Relaxed structures from a DFT study of Au on Si's site next to B on Si's site in Si (Fd-3m)

They can include metastable forms, forms that only their symmetry keeps from distorting, and reference structures, such as a clean host or a free molecule. Many lattices were held, and may come from another functional. Learned potentials proposed many of the starting structures, and made any amorphous part.

A supercell with the defect (1 Au, 1 B and 214 Si atoms, net moment 2 μB), relaxed in r2SCAN:
216
Lattice="16.3327 0 0 0 0 16.3327 0 -16.3327 0" pbc="T T T"
Si 0.673 -15.719 0.631
Si 3.348 -2.054 0.639
Si 6.137 -15.652 0.693
Si 11.58 -15.659 0.678
Si 3.409 -12.953 0.664
Si 8.852 -12.932 0.679
Si 14.3 -12.945 0.675
Si 0.683 -10.214 0.675
Si 6.122 -10.208 0.679
Si 11.574 -10.212 0.679
Si 3.396 -7.477 0.679
Si 8.844 -7.486 0.681
Si 14.295 -7.486 0.678
Si 6.114 -4.76 0.681
Si 11.571 -4.766 0.681
Si 0.686 -4.738 0.657
Si 8.851 -2.044 0.682
Si 14.319 -2.043 0.653
Si 4.766 -14.295 2.044
Si 10.216 -14.295 2.037
Si 15.666 -14.326 2.008
Si 2.043 -11.581 2.029
Si 7.488 -11.568 2.038
Si 12.938 -11.576 2.036
Si 4.76 -8.841 2.036
Si 10.209 -8.848 2.04
Si 15.655 -8.849 2.037
Si 2.035 -6.108 2.027
Si 7.48 -6.121 2.041
Si 12.933 -6.128 2.041
Si 4.734 -3.396 2.016
Si 10.211 -3.405 2.042
Si 15.651 -3.407 2.034
Si 2.045 -0.682 2.036
Si 7.493 -0.687 2.047
Si 12.95 -0.689 2.025
Si 3.4 -15.655 3.402
Si 8.853 -15.653 3.403
Si 14.297 -15.658 3.392
Si 0.682 -12.949 3.383
Si 6.126 -12.927 3.402
Si 11.573 -12.932 3.4
Si 3.403 -10.208 3.397
Si 8.848 -10.207 3.403
Si 14.295 -10.211 3.399
Si 0.681 -7.479 3.393
Si 6.121 -7.484 3.404
Si 11.569 -7.486 3.403
Si 3.398 -4.762 3.398
Si 8.843 -4.762 3.404
Si 14.292 -4.765 3.402
Si 0.679 -2.044 3.396
Si 6.108 -2.044 3.39
Si 11.579 -2.043 3.394
Si 2.043 -14.292 4.76
Si 7.489 -14.291 4.761
Si 12.938 -14.295 4.757
Si 4.763 -11.565 4.762
Si 10.211 -11.569 4.761
Si 15.658 -11.576 4.754
Si 2.036 -8.84 4.76
Si 7.484 -8.844 4.763
Si 12.932 -8.848 4.763
Si 4.758 -6.119 4.764
Si 10.206 -6.123 4.765
Si 15.652 -6.127 4.763
Si 2.039 -3.401 4.761
Si 7.476 -3.399 4.761
Si 12.93 -3.405 4.763
Si 4.763 -0.68 4.762
Si 10.213 -0.685 4.76
Si 15.654 -0.683 4.76
Si 0.679 -15.652 6.121
Si 6.125 -15.651 6.121
Si 11.57 -15.652 6.119
Si 3.4 -12.926 6.122
Si 8.848 -12.928 6.124
Si 14.295 -12.931 6.121
Si 0.68 -10.206 6.124
Si 6.123 -10.204 6.126
Si 11.569 -10.208 6.125
Si 3.399 -7.478 6.132
Si 8.844 -7.484 6.126
Si 14.291 -7.486 6.128
Si 0.677 -4.762 6.124
Si 6.119 -4.761 6.129
Si 11.568 -4.763 6.129
Si 3.398 -2.039 6.123
Si 8.846 -2.042 6.127
Si 14.291 -2.042 6.122
Si 4.767 -14.285 7.479
Si 10.211 -14.291 7.482
Si 15.653 -14.293 7.486
Si 2.04 -11.568 7.486
Si 7.485 -11.566 7.485
Si 12.934 -11.569 7.484
Si 4.759 -8.843 7.49
Si 10.207 -8.845 7.487
Si 15.654 -8.841 7.494
Si 2.03 -6.111 7.501
Si 7.481 -6.121 7.489
Si 12.93 -6.123 7.491
Si 4.754 -3.394 7.493
Si 10.21 -3.401 7.495
Si 15.648 -3.404 7.486
Si 2.038 -0.679 7.484
Si 7.483 -0.676 7.488
Si 12.924 -0.686 7.481
Si 8.852 -15.653 8.846
Si 3.399 -15.643 8.837
Si 14.277 -15.649 8.837
Si 0.68 -12.935 8.848
Si 6.125 -12.928 8.847
Si 11.569 -12.927 8.846
Si 8.844 -10.203 8.848
Si 0.668 -2.033 8.844
Si 3.399 -10.208 8.851
Si 14.292 -10.21 8.85
Si 0.673 -7.469 8.869
Si 6.117 -7.478 8.852
Si 11.567 -7.486 8.85
Si 8.842 -4.762 8.852
Si 14.291 -4.762 8.857
Si 3.395 -4.74 8.87
Si 6.117 -2.04 8.853
Si 11.583 -2.047 8.864
Si 2.038 -14.307 10.217
Si 7.495 -14.286 10.203
Si 12.927 -14.293 10.208
Si 4.761 -11.572 10.211
Si 10.209 -11.564 10.207
Si 15.656 -11.575 10.211
Si 2.039 -8.844 10.212
Si 7.479 -8.843 10.211
Si 12.934 -8.844 10.211
Si 4.75 -6.115 10.219
Si 10.206 -6.122 10.213
Si 15.655 -6.093 10.241
Si 2.009 -3.368 10.248
Si 7.478 -3.395 10.216
Si 12.956 -3.4 10.239
Si 4.755 -0.653 10.216
Si 10.212 -0.682 10.209
Si 15.625 -0.687 10.203
Si 0.684 -15.7 11.541
Si 11.571 -15.657 11.572
Si 6.139 -15.645 11.569
Si 3.401 -12.941 11.572
Si 8.851 -12.928 11.571
Si 14.304 -12.95 11.568
Si 0.681 -10.211 11.573
Si 6.12 -10.208 11.573
Si 11.574 -10.21 11.57
Si 3.393 -7.482 11.577
Si 8.838 -7.48 11.572
Si 14.293 -7.481 11.575
Si 11.573 -4.766 11.574
Si 0.658 -4.713 11.635
Si 6.105 -4.745 11.574
Si 14.333 -2.056 11.624
Si 3.396 -1.994 11.585
Si 8.851 -2.042 11.572
Si 4.76 -14.308 12.93
Si 10.213 -14.293 12.93
Si 15.669 -14.334 12.935
Si 2.044 -11.575 12.93
Si 7.486 -11.569 12.93
Si 12.94 -11.58 12.933
Si 4.759 -8.843 12.932
Si 10.21 -8.842 12.935
Si 15.655 -8.846 12.932
Si 2.038 -6.111 12.933
Si 7.471 -6.114 12.94
Si 12.944 -6.112 12.937
Si 10.211 -3.404 12.933
Si 7.49 -0.681 12.932
Si 12.937 -0.683 12.929
Si 4.731 -3.374 12.961
Si 15.767 -3.274 13.084
Au 1.845 -0.864 13.127
Si 3.44 -15.708 14.281
Si 8.852 -15.654 14.293
Si 14.34 -15.717 14.303
Si 0.692 -12.954 14.282
Si 6.125 -12.936 14.292
Si 11.588 -12.95 14.295
Si 3.399 -10.209 14.292
Si 8.847 -10.207 14.292
Si 14.299 -10.216 14.291
Si 0.677 -7.478 14.293
Si 6.102 -7.469 14.298
Si 11.579 -7.482 14.292
Si 8.849 -4.766 14.294
Si 3.336 -4.712 14.312
Si 14.314 -4.738 14.284
Si 6.133 -2.038 14.302
Si 11.576 -2.045 14.293
B 0.538 -2.193 14.435
Si 1.887 -3.273 15.538
Si 15.775 -0.834 15.529
Si 2.041 -14.34 15.63
Si 12.963 -14.325 15.644
Si 4.762 -11.574 15.647
Si 10.218 -11.576 15.649
Si 15.662 -11.585 15.646
Si 2.04 -8.843 15.65
Si 7.478 -8.839 15.65
Si 4.73 -6.09 15.648
Si 7.488 -14.295 15.652
Si 12.936 -8.851 15.651
Si 10.211 -6.129 15.654
Si 15.65 -6.113 15.653
Si 7.489 -3.407 15.657
Si 12.938 -3.408 15.654
Si 4.774 -0.693 15.677
Si 10.213 -0.684 15.652

A supercell with the defect (1 Au, 1 B and 62 Si atoms, net moment 2 μB), relaxed in r2SCAN:
64
Lattice="10.8884 0 0 0 0 10.8885 0 -10.8885 0" pbc="T T T"
Si 0.677 -10.246 0.645
Si 6.131 -10.205 0.688
Si 3.392 -7.498 0.693
Si 8.853 -7.492 0.676
Si 6.117 -4.761 0.681
Si 0.658 -4.726 0.744
Si 8.884 -2.059 0.734
Si 3.405 -2.018 0.68
Si 4.762 -8.855 2.049
Si 2.04 -6.122 2.043
Si 7.492 -0.682 2.041
Si 10.216 -8.88 2.055
Si 7.5 -6.111 2.062
Si 4.737 -3.386 2.079
Si 10.328 -3.274 2.19
Au 1.867 -0.844 2.218
Si 8.886 -10.267 3.42
Si 3.443 -10.249 3.406
Si 0.684 -7.498 3.401
Si 6.127 -7.483 3.408
Si 3.338 -4.725 3.425
Si 8.88 -4.741 3.392
Si 6.138 -2.043 3.417
B 0.533 -2.195 3.551
Si 1.892 -3.274 4.645
Si 10.331 -0.827 4.641
Si 2.03 -8.881 4.756
Si 7.507 -8.866 4.757
Si 4.743 -6.102 4.756
Si 10.211 -6.123 4.761
Si 7.501 -3.414 4.766
Si 4.776 -0.696 4.794
Si 0.666 -10.268 6.086
Si 6.139 -10.205 6.137
Si 3.409 -7.491 6.119
Si 8.851 -7.49 6.121
Si 6.12 -4.762 6.126
Si 0.69 -4.74 6.093
Si 3.349 -2.057 6.089
Si 8.877 -2.042 6.096
Si 10.217 -8.866 7.464
Si 4.767 -8.844 7.487
Si 2.021 -6.109 7.472
Si 7.485 -6.125 7.486
Si 4.74 -3.394 7.472
Si 10.206 -3.412 7.473
Si 2.043 -0.681 7.482
Si 7.503 -0.7 7.47
Si 3.395 -10.203 8.842
Si 8.835 -10.202 8.833
Si 0.676 -7.482 8.845
Si 0.666 -2.039 8.836
Si 6.125 -2.047 8.847
Si 6.12 -7.478 8.851
Si 3.404 -4.759 8.854
Si 8.845 -4.763 8.851
Si 2.033 -8.853 10.212
Si 7.484 -8.843 10.204
Si 4.751 -6.126 10.221
Si 10.214 -6.103 10.229
Si 2.003 -3.385 10.235
Si 7.499 -3.397 10.232
Si 4.761 -0.662 10.21
Si 10.177 -0.692 10.199

A supercell with the defect (1 Au, 1 B and 62 Si atoms, net moment 2 μB), relaxed in HSE06:
64
Lattice="10.8884 0 0 0 0 10.8885 0 -10.8885 0" pbc="T T T"
Si 0.678 -10.244 0.632
Si 6.135 -10.204 0.687
Si 3.393 -7.495 0.692
Si 8.854 -7.493 0.677
Si 6.114 -4.757 0.682
Si 0.656 -4.726 0.747
Si 8.884 -2.059 0.736
Si 3.411 -2.014 0.673
Si 4.767 -8.851 2.045
Si 2.041 -6.121 2.042
Si 7.493 -0.682 2.041
Si 10.22 -8.883 2.055
Si 7.499 -6.11 2.061
Si 4.735 -3.382 2.083
Si 10.325 -3.277 2.194
Au 1.857 -0.85 2.226
Si 8.888 -10.269 3.421
Si 3.454 -10.248 3.406
Si 0.685 -7.5 3.4
Si 6.129 -7.482 3.409
Si 3.335 -4.724 3.427
Si 8.878 -4.743 3.395
Si 6.14 -2.043 3.418
B 0.524 -2.204 3.561
Si 1.89 -3.277 4.649
Si 10.329 -0.831 4.644
Si 2.032 -8.884 4.751
Si 7.509 -8.866 4.756
Si 4.743 -6.102 4.755
Si 10.211 -6.126 4.761
Si 7.5 -3.416 4.767
Si 4.779 -0.699 4.795
Si 0.665 -10.269 6.084
Si 6.14 -10.205 6.137
Si 3.408 -7.491 6.117
Si 8.85 -7.491 6.122
Si 6.118 -4.763 6.128
Si 0.687 -4.743 6.095
Si 3.346 -2.058 6.089
Si 8.875 -2.045 6.098
Si 10.218 -8.866 7.463
Si 4.769 -8.841 7.484
Si 2.023 -6.109 7.473
Si 7.486 -6.125 7.485
Si 4.74 -3.394 7.472
Si 10.205 -3.414 7.474
Si 2.043 -0.68 7.48
Si 7.503 -0.698 7.471
Si 3.396 -10.201 8.837
Si 8.836 -10.202 8.832
Si 0.674 -7.481 8.844
Si 0.664 -2.039 8.834
Si 6.125 -2.047 8.847
Si 6.12 -7.476 8.851
Si 3.402 -4.756 8.858
Si 8.843 -4.764 8.853
Si 2.039 -8.848 10.206
Si 7.487 -8.841 10.203
Si 4.752 -6.123 10.22
Si 10.214 -6.103 10.229
Si 1.999 -3.381 10.237
Si 7.499 -3.395 10.233
Si 4.766 -0.654 10.204
Si 10.176 -0.695 10.195

A supercell with the defect (1 Au, 1 B and 62 Si atoms, net moment 2 μB), relaxed in PBEsol:
64
Lattice="10.8884 0 0 0 0 10.8885 0 -10.8885 0" pbc="T T T"
Si 0.686 -10.27 0.661
Si 6.127 -10.206 0.691
Si 3.389 -7.504 0.697
Si 8.855 -7.493 0.676
Si 6.117 -4.763 0.681
Si 0.658 -4.722 0.747
Si 8.885 -2.06 0.735
Si 3.395 -2.008 0.687
Si 2.04 -6.121 2.043
Si 7.49 -0.682 2.04
Si 4.753 -8.863 2.058
Si 10.218 -8.885 2.053
Si 7.501 -6.112 2.065
Si 4.735 -3.384 2.076
Si 10.341 -3.257 2.191
Au 1.851 -0.872 2.234
Si 3.425 -10.27 3.401
Si 8.886 -10.268 3.421
Si 0.686 -7.501 3.4
Si 6.123 -7.484 3.409
Si 3.335 -4.72 3.425
Si 8.888 -4.735 3.384
Si 6.137 -2.042 3.418
B 0.548 -2.169 3.534
Si 1.891 -3.255 4.631
Si 10.342 -0.826 4.629
Si 2.033 -8.884 4.756
Si 7.506 -8.865 4.757
Si 4.741 -6.099 4.756
Si 10.214 -6.118 4.757
Si 7.507 -3.412 4.762
Si 4.776 -0.693 4.8
Si 0.665 -10.27 6.085
Si 6.141 -10.202 6.142
Si 3.41 -7.491 6.119
Si 8.855 -7.488 6.118
Si 6.124 -4.761 6.123
Si 0.698 -4.734 6.084
Si 3.347 -2.059 6.088
Si 8.884 -2.037 6.088
Si 10.218 -8.866 7.465
Si 4.765 -8.843 7.491
Si 2.018 -6.11 7.47
Si 7.486 -6.126 7.484
Si 4.74 -3.396 7.472
Si 10.21 -3.411 7.466
Si 2.044 -0.681 7.483
Si 7.506 -0.706 7.468
Si 3.392 -10.204 8.847
Si 8.831 -10.199 8.831
Si 0.675 -7.483 8.848
Si 8.848 -4.761 8.846
Si 0.665 -2.039 8.836
Si 6.126 -2.049 8.847
Si 6.119 -7.474 8.853
Si 3.403 -4.762 8.854
Si 2.027 -8.861 10.221
Si 7.481 -8.842 10.207
Si 4.747 -6.128 10.225
Si 10.214 -6.101 10.23
Si 2.005 -3.384 10.236
Si 7.5 -3.398 10.233
Si 4.761 -0.666 10.211
Si 10.173 -0.69 10.198

A supercell with the defect (1 Au, 1 B and 62 Si atoms, net moment 2 μB), relaxed in RPBE:
64
Lattice="10.8884 0 0 0 0 10.8885 0 -10.8885 0" pbc="T T T"
Si 0.676 -10.249 0.644
Si 6.13 -10.204 0.689
Si 3.391 -7.499 0.695
Si 8.854 -7.492 0.676
Si 6.117 -4.761 0.681
Si 0.657 -4.724 0.746
Si 8.885 -2.06 0.736
Si 3.411 -2.021 0.672
Si 2.04 -6.121 2.044
Si 7.491 -0.682 2.04
Si 4.76 -8.856 2.053
Si 10.216 -8.882 2.054
Si 7.5 -6.111 2.062
Si 4.738 -3.387 2.078
Si 10.333 -3.268 2.191
Au 1.856 -0.863 2.229
Si 3.443 -10.251 3.411
Si 8.886 -10.268 3.422
Si 0.685 -7.5 3.4
Si 6.127 -7.482 3.409
Si 3.335 -4.722 3.427
Si 8.883 -4.739 3.387
Si 6.138 -2.042 3.417
B 0.531 -2.19 3.552
Si 1.89 -3.266 4.641
Si 10.333 -0.829 4.638
Si 2.032 -8.882 4.757
Si 7.507 -8.865 4.757
Si 4.742 -6.101 4.755
Si 10.212 -6.121 4.759
Si 7.503 -3.414 4.764
Si 4.778 -0.696 4.799
Si 0.664 -10.27 6.085
Si 6.141 -10.203 6.14
Si 3.408 -7.489 6.118
Si 8.853 -7.489 6.12
Si 6.122 -4.761 6.125
Si 0.694 -4.738 6.089
Si 3.347 -2.059 6.089
Si 8.878 -2.04 6.093
Si 10.218 -8.866 7.464
Si 4.767 -8.842 7.487
Si 2.02 -6.11 7.471
Si 7.486 -6.125 7.485
Si 4.74 -3.395 7.473
Si 10.208 -3.412 7.47
Si 2.044 -0.68 7.482
Si 7.504 -0.703 7.47
Si 3.394 -10.202 8.842
Si 8.833 -10.201 8.831
Si 0.675 -7.482 8.846
Si 8.846 -4.761 8.85
Si 0.666 -2.039 8.836
Si 6.126 -2.048 8.847
Si 6.12 -7.475 8.851
Si 3.402 -4.761 8.854
Si 2.032 -8.854 10.213
Si 7.483 -8.842 10.205
Si 4.749 -6.127 10.223
Si 10.214 -6.102 10.23
Si 2.004 -3.387 10.233
Si 7.5 -3.396 10.233
Si 4.764 -0.66 10.206
Si 10.174 -0.692 10.197
